Relaxed crystal structures

Ge6XeO12 (I-43m), relaxed in r2SCAN:
{"group": "I-43m", "cell": {"a": 8.955}, "sites": [["Ge", "12d", 0.25, 0.5, 0], ["Xe", "2a", 0, 0, 0], ["O", "24g", 0.1412, 0.1412, 0.4218]]}
